Relaxed crystal structures

Dy4Te3S4 (C2/m), relaxed in r2SCAN:
{"group": "C2/m", "cell": {"a": 6.723, "b": 13.864, "c": 6.713, "beta": 103.07}, "sites": [["Dy", "8j", 0.2401, 0.339, 0.7445], ["Te", "2a", 0, 0, 0], ["Te", "4i", 0.3677, 0, 0.6342], ["S", "4g", 0, 0.2816, 0], ["S", "4h", 0, 0.2128, 0.5]]}

Dy4Te3S3 (C2), no spin, relaxed in r2SCAN:
{"group": "C2", "cell": {"a": 6.977, "b": 13.423, "c": 6.977, "beta": 105.91}, "sites": [["Dy", "4c", 0.2515, 0.345, 0.7511], ["Dy", "4c", 0.2352, 0.6779, 0.7644], ["Te", "2a", 0, 0.0092, 0], ["Te", "2b", 0, 0.5078, 0.5], ["Te", "2b", 0, 0.1817, 0.5], ["S", "2a", 0, 0.3075, 0], ["S", "2a", 0, 0.7153, 0], ["S", "2b", 0, 0.8074, 0.5]]}

LaCuTeS (P21/c), relaxed in r2SCAN:
{"group": "P2_1/c", "cell": {"a": 6.519, "b": 7.794, "c": 7.523, "beta": 94.64}, "sites": [["La", "4e", 0.1424, 0.0289, 0.2761], ["Cu", "4e", 0.4282, 0.6542, 0.4567], ["Te", "4e", 0.381, 0.1092, 0.7234], ["S", "4e", 0.0943, 0.7279, 0.4999]]}

LaCuTeS (P21/c), relaxed in r2SCANh:
{"group": "P2_1/c", "cell": {"a": 6.52, "b": 7.787, "c": 7.506, "beta": 94.82}, "sites": [["La", "4e", 0.1432, 0.0294, 0.2766], ["Cu", "4e", 0.4283, 0.6559, 0.4561], ["Te", "4e", 0.3803, 0.1078, 0.7234], ["S", "4e", 0.0931, 0.7281, 0.5002]]}

Pb2TeS (R-3m), relaxed in r2SCAN:
{"group": "R-3m", "cell": {"a": 4.422, "c": 21.634}, "sites": [["Pb", "6c", 0, 0, 0.2415], ["Te", "3a", 0, 0, 0], ["S", "3b", 0, 0, 0.5]]}

Ba4In2Te2S5 (P4/mbm), relaxed in r2SCAN:
{"group": "P4/mbm", "cell": {"a": 8.444, "c": 11.113}, "sites": [["Ba", "4e", 0, 0, 0.2795], ["Ba", "4g", 0.1589, 0.6589, 0], ["In", "4f", 0, 0.5, 0.3391], ["Te", "4h", 0.1829, 0.6829, 0.5], ["S", "2a", 0, 0, 0], ["S", "8k", 0.3445, 0.8445, 0.195]]}

Ba4Al2Te2S5 (P4/mbm), relaxed in r2SCAN:
{"group": "P4/mbm", "cell": {"a": 8.396, "c": 10.623}, "sites": [["Ba", "4e", 0, 0, 0.2921], ["Ba", "4g", 0.1615, 0.6615, 0], ["Al", "4f", 0, 0.5, 0.3352], ["Te", "4h", 0.1693, 0.6693, 0.5], ["S", "2a", 0, 0, 0], ["S", "8k", 0.3529, 0.8529, 0.2047]]}

Cd5TeS4 (I-4m2), relaxed in r2SCAN:
{"group": "I-4m2", "cell": {"a": 4.269, "c": 29.746}, "sites": [["Cd", "2a", 0, 0, 0], ["Cd", "4e", 0, 0, 0.1897], ["Cd", "4e", 0, 0, 0.4056], ["Te", "2c", 0, 0.5, 0.25], ["S", "4f", 0, 0.5, 0.0472], ["S", "4f", 0, 0.5, 0.6419]]}

Pb4SnTeS4 (R3m), relaxed in r2SCAN:
{"group": "R3m", "cell": {"a": 4.283, "c": 52.356}, "sites": [["Pb", "3a", 0, 0, 0], ["Pb", "3a", 0, 0, 0.1942], ["Pb", "3a", 0, 0, 0.398], ["Pb", "3a", 0, 0, 0.7962], ["Sn", "3a", 0, 0, 0.5902], ["Te", "3a", 0, 0, 0.2938], ["S", "3a", 0, 0, 0.097], ["S", "3a", 0, 0, 0.4952], ["S", "3a", 0, 0, 0.6987], ["S", "3a", 0, 0, 0.8935]]}
